Relaxed surfaces of BaGaLiP2 (I-4m2)

Miller indices refer to the conventional cell with roughly a = 4.0 Å, c = 12.8 Å. A slab's termination, or an adsorbate's site, needn't be the most stable one. Unless it was free, the lattice is the bulk crystal's, which may come from another functional.

A (001) slab (4 Ba, 4 Ga, 4 Li and 8 P atoms), relaxed in r2SCAN:
20
Lattice="5.6436 0 0 0 5.6436 0 0 0 29.0832" pbc="T T F"
Ba 0 0 8.476
P 2.822 0 9.793
P 0 2.822 9.793
Li 4.208 1.435 11.24
Ga 1.457 1.457 11.217
Li 1.435 4.208 11.24
Ga 4.187 4.187 11.217
P 0 0 12.614
P 2.822 2.822 12.702
Ba 2.822 0 14.542
Ba 0 2.822 14.542
P 0 0 16.381
P 2.822 2.822 16.47
Li 1.387 1.387 17.843
Li 4.257 4.257 17.843
Ga 4.279 1.365 17.866
Ga 1.365 4.279 17.866
P 2.822 0 19.29
P 0 2.822 19.29
Ba 2.822 2.822 20.607

A (001) slab (2 Ba, 2 Ga, 2 Li and 4 P atoms), relaxed in r2SCAN with the first 4 atoms held:
10
Lattice="3.9906 0 0 0 3.9906 0 0 0 27.1992" pbc="T T F"
Ba 0 0 12.658
P 1.995 1.995 14.542
Li 1.995 0 15.978
Ga 0 1.995 15.978
P 0 0 8.094
Ga 1.995 0 9.43
Li 0 1.995 9.585
P 1.995 1.995 11.009
P 0 0 17.489
Ba 1.995 1.995 18.923

A (103) slab (5 Ba, 5 Ga, 5 Li and 10 P atoms), relaxed in r2SCAN with the first 7 atoms held:
25
Lattice="3.9906 0 0 -1.9953 8.941 0 0 0 29.1394" pbc="T T F"
Li 1.995 7.4 12.346
Ga 0 6.064 13.829
P 0 3.661 14.349
Ba 1.995 0.926 14.57
P 1.995 7.132 14.791
Li 1.995 4.729 15.311
Ga 0 3.393 16.793
Ga 1.995 2.319 8.036
P 0 3.552 8.318
P 0 8.927 8.391
Ba 1.995 6.407 8.729
Li 0 1.076 9.307
Ga 0 8.759 10.824
P 0 6.329 11.307
P 0 0.895 11.755
Ba 1.995 3.649 11.756
P 0 1.038 17.252
P 1.995 4.476 17.725
Ba 0 7.331 17.711
Li 1.995 2.032 18.307
Ga 0 0.697 19.912
Ba 0 4.417 20.342
P 1.995 7.276 20.289
P 1.995 1.798 20.797
Li 0 8.265 21.375

A (116) slab (6 Ba, 6 Ga, 6 Li and 12 P atoms), relaxed in r2SCAN:
30
Lattice="5.6436 0 0 0 10.7598 0 0 0 25.028" pbc="T T F"
P 5.536 5.387 7.842
Li 4.188 7.505 7.921
Ba 0.015 2.17 8.306
P 0.221 9.389 8.375
Ga 1.093 7.312 8.516
P 2.811 2.965 9.593
Li 1.429 5.006 9.774
Ga 4.218 5.061 9.779
Ba 2.883 10.314 9.994
P 2.862 7.043 10.089
P 0.02 0.817 11.389
Ga 1.441 2.781 11.632
Li 4.239 2.811 11.621
P 0.029 4.795 11.829
Ba 0.048 8.275 11.789
Ba 2.869 5.904 13.239
P 2.85 9.383 13.199
Li 1.417 0.608 13.407
Ga 4.263 0.637 13.396
P 2.842 2.601 13.639
P 0.04 7.136 14.939
Ba 0.061 3.864 15.034
Ga 1.397 9.117 15.249
Li 4.251 9.172 15.254
P 5.633 0.454 15.435
Ga 3.915 6.866 16.512
Ba 2.837 1.248 16.722
P 3.043 4.79 16.653
Li 1.366 6.673 17.107
P 2.714 8.791 17.186

A (105) slab (12 Ba, 12 Ga, 12 Li and 24 P atoms), relaxed in r2SCAN with the first 22 atoms held:
60
Lattice="7.9813 0 0 -1.9953 11.9851 0 0 0 29.0685" pbc="T T F"
Ba 1.995 5.341 12.323
Ba 5.986 5.341 12.323
P 0 8.046 12.785
P 3.991 8.046 12.785
Ga 0 10.503 12.876
Ga 3.991 10.503 12.876
Li 1.995 8.843 13.981
Li 5.986 8.843 13.981
P 1.995 11.3 14.072
P 5.986 11.3 14.072
Ba 1.995 2.02 14.534
Ba 5.986 2.02 14.534
P 0 4.724 14.997
P 3.991 4.724 14.997
Ga 0 7.182 15.087
Ga 3.991 7.182 15.087
Li 1.995 5.521 16.193
Li 5.986 5.521 16.193
P 1.995 7.978 16.283
P 5.986 7.978 16.283
Ba 0 10.683 16.746
Ba 3.991 10.683 16.746
Ba 0.002 0.517 8.163
P 1.999 2.801 8.332
P 5.983 2.799 8.331
Ga 1.988 5.1 8.634
Ga 5.994 5.098 8.628
P 3.993 6.235 9.187
P 0 6.273 9.184
Li 3.992 3.468 9.441
Li 0 3.603 9.522
Ba 1.997 8.846 10.279
Ba 5.984 8.758 10.401
P -0.013 11.36 10.504
P 4.004 11.362 10.503
Ga 2.031 1.893 10.592
Ga 5.951 1.892 10.592
Li 3.991 0.199 11.708
Li 0 0.204 11.778
P 0 2.672 11.785
P 3.991 2.681 11.793
P -0.001 1.442 17.11
P 3.99 1.436 17.13
Ga -0.001 3.834 17.33
Ga 3.991 3.814 17.441
Li 2.02 2.076 18.441
Li 5.96 2.078 18.442
P 1.955 4.653 18.57
P 6.027 4.656 18.57
Ba 0.01 7.377 18.741
Ba 3.985 7.309 18.811
P 5.98 9.825 19.287
P 1.996 9.891 19.268
Ga 3.991 0.304 19.542
Ga -0.003 0.187 19.567
Li 0.008 10.538 20.558
Li 3.978 10.54 20.559
P 1.979 0.995 20.668
P 5.998 0.998 20.671
Ba -0.001 3.289 20.914
